Relaxed structures from a DFT study of these cases:
- an antiparallel bilayer of SnS2 in AbC AcB stacking; under a vertical pressure of 2 GPa, sites lettered from the bottom, anions in capitals
- an antiparallel bilayer of SnS2 midway between AbC AcB and AbC BaC stacking; under a vertical pressure of 2 GPa, sites lettered from the bottom, anions in capitals
- an antiparallel bilayer of SnS2 in AbC CbA stacking; under a vertical pressure of 2 GPa, sites lettered from the bottom, anions in capitals
- an antiparallel bilayer of SnS2 sliding from AbC AcB to AbC BaC stacking; under a vertical pressure of 2 GPa, sites lettered from the bottom, anions in capitals
- an antiparallel bilayer of SnS2 with its upper layer shifted 1/6 of the cell's long diagonal from AbC CbA stacking; under a vertical pressure of 2 GPa, sites lettered from the bottom, anions in capitals
- an antiparallel bilayer of SnS2 with its upper layer shifted 5/12 of the cell's long diagonal from AbC CbA stacking; under a vertical pressure of 2 GPa, sites lettered from the bottom, anions in capitals

They can include metastable forms, forms that only their symmetry keeps from distorting, and reference structures, such as a clean host or a free molecule. Many lattices were held, and may come from another functional.

A free-standing sheet (4 S and 2 Sn atoms), relaxed in r2SCAN+rVV10 under a vertical pressure of 2 GPa:
6
Lattice="3.1655 -1.8276 0 3.1655 1.8276 0 0 0 24" pbc="T T F"
S 0 0 7.353
Sn 2.11 0 8.809
S 4.221 0 10.268
S 4.221 0 13.732
Sn 2.11 0 15.191
S 0 0 16.647

A free-standing sheet (4 S and 2 Sn atoms), relaxed in r2SCAN+rVV10 with the layers' lateral shift held under a vertical pressure of 2 GPa:
6
Lattice="3.1655 -1.8276 0 3.1655 1.8276 0 0 0 24" pbc="T T F"
S 0.013 0 7.498
Sn 2.117 0 8.954
S 4.201 0 10.413
S 5.291 0 13.587
Sn 3.16 0 15.046
S 1.045 0 16.501

A free-standing sheet (4 S and 2 Sn atoms), relaxed in r2SCAN+rVV10 under a vertical pressure of 2 GPa:
6
Lattice="3.1655 -1.8276 0 3.1655 1.8276 0 0 0 24" pbc="T T F"
S 0 0 7.691
Sn 2.11 0 9.146
S 4.221 0 10.605
S 0 0 13.395
Sn 4.221 0 14.854
S 2.11 0 16.309

A free-standing sheet (4 S and 2 Sn atoms), relaxed in r2SCAN+rVV10 with the layers' lateral shift held under a vertical pressure of 2 GPa:
6
Lattice="3.1655 -1.8276 0 3.1655 1.8276 0 0 0 24" pbc="T T F"
S 6.323 0 7.66
Sn 2.106 0 9.115
S 4.232 0 10.574
S 0.526 0 13.426
Sn 4.749 0 14.885
S 2.639 0 16.34

A free-standing sheet (4 S and 2 Sn atoms), relaxed in r2SCAN+rVV10 with the layers' lateral shift held under a vertical pressure of 2 GPa:
6
Lattice="3.1655 -1.8276 0 3.1655 1.8276 0 0 0 24" pbc="T T F"
S 6.327 0 7.631
Sn 2.108 0 9.086
S 4.227 0 10.545
S 1.061 0 13.455
Sn 5.274 0 14.914
S 3.161 0 16.369

A free-standing sheet (4 S and 2 Sn atoms), relaxed in rev-vdW-DF2 under a vertical pressure of 2 GPa:
6
Lattice="3.1836 -1.8381 0 3.1836 1.8381 0 0 0 24" pbc="T T F"
S 0 0 7.346
Sn 2.122 0 8.82
S 4.245 0 10.298
S 4.245 0 13.702
Sn 2.122 0 15.18
S 0 0 16.654

A free-standing sheet (4 S and 2 Sn atoms), relaxed in rev-vdW-DF2 with the layers' lateral shift held under a vertical pressure of 2 GPa:
6
Lattice="3.1836 -1.8381 0 3.1836 1.8381 0 0 0 24" pbc="T T F"
S 0.018 0 7.502
Sn 2.13 0 8.976
S 4.219 0 10.455
S 5.325 0 13.546
Sn 3.177 0 15.024
S 1.049 0 16.497

A free-standing sheet (4 S and 2 Sn atoms), relaxed in rev-vdW-DF2 under a vertical pressure of 2 GPa:
6
Lattice="3.1836 -1.8381 0 3.1836 1.8381 0 0 0 24" pbc="T T F"
S 0 0 7.717
Sn 2.122 0 9.191
S 4.245 0 10.669
S 0 0 13.33
Sn 4.245 0 14.811
S 2.122 0 16.282

A free-standing sheet (4 S and 2 Sn atoms), relaxed in rev-vdW-DF2 with the layers' lateral shift held under a vertical pressure of 2 GPa:
6
Lattice="3.1836 -1.8381 0 3.1836 1.8381 0 0 0 24" pbc="T T F"
S 6.356 0 7.681
Sn 2.117 0 9.154
S 4.262 0 10.634
S 0.529 0 13.366
Sn 4.777 0 14.847
S 2.654 0 16.318

A free-standing sheet (4 S and 2 Sn atoms), relaxed in rev-vdW-DF2 with the layers' lateral shift held under a vertical pressure of 2 GPa:
6
Lattice="3.1836 -1.8381 0 3.1836 1.8381 0 0 0 24" pbc="T T F"
S 6.36 0 7.651
Sn 2.12 0 9.124
S 4.254 0 10.604
S 1.071 0 13.396
Sn 5.303 0 14.876
S 3.177 0 16.349

A free-standing sheet (4 S and 2 Sn atoms), relaxed in optB86b-vdW under a vertical pressure of 2 GPa:
6
Lattice="3.1778 -1.8347 0 3.1778 1.8347 0 0 0 24" pbc="T T F"
S 0 0 7.345
Sn 2.119 0 8.82
S 4.237 0 10.298
S 4.237 0 13.702
Sn 2.119 0 15.18
S 0 0 16.655

A free-standing sheet (4 S and 2 Sn atoms), relaxed in optB86b-vdW with the layers' lateral shift held under a vertical pressure of 2 GPa:
6
Lattice="3.1778 -1.8347 0 3.1778 1.8347 0 0 0 24" pbc="T T F"
S 0.017 0 7.499
Sn 2.126 0 8.973
S 4.212 0 10.453
S 5.315 0 13.548
Sn 3.171 0 15.027
S 1.047 0 16.501

A free-standing sheet (4 S and 2 Sn atoms), relaxed in optB86b-vdW under a vertical pressure of 2 GPa:
6
Lattice="3.1778 -1.8347 0 3.1778 1.8347 0 0 0 24" pbc="T T F"
S 0 0 7.71
Sn 2.119 0 9.185
S 4.237 0 10.663
S 0 0 13.336
Sn 4.237 0 14.817
S 2.119 0 16.289

A free-standing sheet (4 S and 2 Sn atoms), relaxed in optB86b-vdW with the layers' lateral shift held under a vertical pressure of 2 GPa:
6
Lattice="3.1778 -1.8347 0 3.1778 1.8347 0 0 0 24" pbc="T T F"
S 6.345 0 7.674
Sn 2.113 0 9.149
S 4.253 0 10.629
S 0.528 0 13.371
Sn 4.768 0 14.852
S 2.649 0 16.325

A free-standing sheet (4 S and 2 Sn atoms), relaxed in optB86b-vdW with the layers' lateral shift held under a vertical pressure of 2 GPa:
6
Lattice="3.1778 -1.8347 0 3.1778 1.8347 0 0 0 24" pbc="T T F"
S 6.349 0 7.644
Sn 2.116 0 9.118
S 4.246 0 10.598
S 1.068 0 13.402
Sn 5.294 0 14.882
S 3.171 0 16.356

A free-standing sheet (4 S and 2 Sn atoms), relaxed in LDA under a vertical pressure of 2 GPa:
6
Lattice="3.1343 -1.8096 0 3.1343 1.8096 0 0 0 24" pbc="T T F"
S 0 0 7.404
Sn 2.09 0 8.863
S 4.179 0 10.327
S 4.179 0 13.673
Sn 2.09 0 15.137
S 0 0 16.596

A free-standing sheet (4 S and 2 Sn atoms), relaxed in LDA with the layers' lateral shift held under a vertical pressure of 2 GPa:
6
Lattice="3.1343 -1.8096 0 3.1343 1.8096 0 0 0 24" pbc="T T F"
S 0.017 0 7.567
Sn 2.097 0 9.026
S 4.155 0 10.492
S 5.241 0 13.508
Sn 3.128 0 14.974
S 1.034 0 16.432

A free-standing sheet (4 S and 2 Sn atoms), relaxed in LDA under a vertical pressure of 2 GPa:
6
Lattice="3.1343 -1.8096 0 3.1343 1.8096 0 0 0 24" pbc="T T F"
S 0 0 7.804
Sn 2.09 0 9.263
S 4.179 0 10.73
S 0 0 13.269
Sn 4.179 0 14.74
S 2.09 0 16.196

A free-standing sheet (4 S and 2 Sn atoms), relaxed in LDA with the layers' lateral shift held under a vertical pressure of 2 GPa:
6
Lattice="3.1343 -1.8096 0 3.1343 1.8096 0 0 0 24" pbc="T T F"
S 6.256 0 7.767
Sn 2.083 0 9.226
S 4.198 0 10.695
S 0.521 0 13.305
Sn 4.703 0 14.775
S 2.612 0 16.231

A free-standing sheet (4 S and 2 Sn atoms), relaxed in LDA with the layers' lateral shift held under a vertical pressure of 2 GPa:
6
Lattice="3.1343 -1.8096 0 3.1343 1.8096 0 0 0 24" pbc="T T F"
S 6.26 0 7.733
Sn 2.087 0 9.191
S 4.19 0 10.659
S 1.056 0 13.341
Sn 5.221 0 14.809
S 3.126 0 16.267

A free-standing sheet (4 S and 2 Sn atoms), relaxed in r2SCAN+rVV10 with the layers' lateral shift held under a vertical pressure of 2 GPa:
6
Lattice="3.1655 -1.8276 0 3.1655 1.8276 0 0 0 24" pbc="T T F"
S 3.162 1.816 7.573
Sn 2.109 -0.005 9.029
S 4.226 0.017 10.488
S 1.06 0.44 13.512
Sn 5.274 0.462 14.971
S 3.162 0.468 16.427
